Relaxed structures from a DFT study of these cases:
- an inhibitor layer of isopropanol (bound by iPrOH → C3H7O* + H*, opening a bond of the surface) on amorphous SiO2 with 4.1 OH per nm²
- a full inhibitor layer of isopropanol (bound by iPrOH → C3H7O* + H*, opening a bond of the surface) on amorphous SiO2 with 4.1 OH per nm²

They can include metastable forms and reference structures, such as a clean host or a free molecule. Learned potentials proposed many of the starting structures, and made any amorphous part.

A slab (C3H20O61Si29), relaxed in r2SCAN+rVV10 with the first 34 atoms held:
113
Lattice="12.0481 0 0 -0.1842 12.0409 0 0 0 27.5" pbc="T T F"
H 6.495 8.504 6
H 1.397 2.37 6.221
H 5.891 4.253 6.189
H 11.44 11.547 6.235
O 0.269 11.591 6.618
O 0.771 2.226 6.933
O 8.161 3.645 7.092
H 10.633 4.226 7.212
Si 6.606 3.958 7.436
Si 6.571 8.685 7.449
Si 0.771 0.764 7.654
O 7.192 10.182 7.743
H 2.94 4.14 7.884
Si 9.444 3.98 8.027
O 5.941 2.668 8.148
O 7.549 7.546 8.092
O 5.076 8.57 8.086
O 2.237 0.405 8.21
O 6.488 5.182 8.481
O 9.145 0.083 8.704
O 11.695 0.874 8.784
O 9.067 5.368 8.81
O 3.884 10.753 8.875
O 9.703 2.679 8.951
Si 7.654 6.183 8.968
Si 7.948 10.878 9
Si 3.326 0.06 9.347
Si 10.2 1.178 9.301
Si 4.285 9.267 9.312
O 8.806 9.659 9.647
O 2.968 8.441 9.835
O 6.863 11.426 10.101
O 5.329 9.28 10.562
O 2.308 11.819 10.685
Si 2.944 4.281 9.335
O 4.443 1.185 9.648
Si 5.316 2.542 9.643
O 2.786 5.858 9.565
O 4.349 3.788 9.957
O 1.779 3.466 10.113
O 7.375 6.417 10.537
Si 2.885 7.045 10.626
O 6.467 2.644 10.769
O 10.304 1.079 10.892
Si 9.116 9.523 11.266
O 11.629 3.315 11.399
O 4.264 6.966 11.48
O 1.559 7.058 11.527
Si 1.203 3.281 11.62
O 8.946 3.223 11.656
O 9.036 7.985 11.746
O 10.497 10.187 11.735
Si 7.013 11.519 11.717
Si 10.351 2.413 11.802
H 10.966 5.361 11.785
Si 5.065 8.332 11.89
O 7.896 0.893 12.03
Si 7.531 2.465 11.961
Si 7.762 7.006 11.987
Si 1.955 0.238 12.143
O 7.997 10.318 12.118
O 1.803 1.881 12.217
O 11.293 6.03 12.395
O 1.523 4.615 12.523
O 6.472 7.848 12.534
O 0.319 11.695 12.488
Si 0.849 6.115 12.633
O 5.748 11.416 12.718
O 4.062 9.147 12.843
O 8.196 5.85 13.033
Si 11.252 10.704 13.075
O 2.759 11.544 13.197
O 10.607 1.935 13.286
O 7.003 2.879 13.431
O 11.808 9.34 13.751
H 10.34 7.151 13.93
Si 3.333 10.173 13.865
O 1.002 6.945 14.025
O 10.385 11.552 14.199
Si 5.797 11.4 14.384
Si 10.116 1.057 14.531
Si 8.876 5.654 14.511
Si 0.826 8.473 14.625
O 2.204 9.308 14.622
O 8.517 1.083 14.741
Si 7.159 2.003 14.815
O 9.61 4.227 14.762
O 9.887 6.916 14.753
H 7.911 10.855 14.84
O 5.985 0.893 14.886
O 7.021 10.506 14.942
O 4.456 10.67 14.905
O 0.159 4.037 15.269
H 0.411 4.959 15.373
O 7.708 5.671 15.656
H 7.091 6.407 15.669
O 10.739 1.921 15.754
Si 10.742 3.562 15.791
H 7.25 3.899 16.026
O 7.078 2.947 16.1
O 0.328 8.322 16.152
H 11.505 7.922 16.251
H 10.08 5.993 17.127
O 10.401 3.952 17.313
H 0.431 5.611 17.718
C 10.345 5.262 17.904
H 8.294 4.978 18.491
C 11.702 5.614 18.484
C 9.249 5.24 18.946
H 11.676 6.608 18.934
H -0.071 4.889 19.252
H 9.156 6.217 19.423
H 9.484 4.498 19.711
